Relaxed surfaces of PdTe2Y (P-3m1)

Miller indices refer to the conventional cell with roughly a = 4.2 Å, c = 14.5 Å. A slab's termination, or an adsorbate's site, needn't be the most stable one. Unless it was free, the lattice is the bulk crystal's, which may come from another functional.

A (0001) slab (2 Pd, 4 Te and 2 Y atoms), relaxed in r2SCAN+rVV10:
8
Lattice="4.2789 0 0 -2.1395 3.7056 0 0 0 26.2707" pbc="T T F"
Te 0 2.47 7.643
Y 2.139 1.235 9.263
Te 0 0 11.33
Pd 2.139 1.235 12.394
Pd 0 2.47 13.876
Te 0 0 14.94
Y 0 2.47 17.008
Te 2.139 1.235 18.628
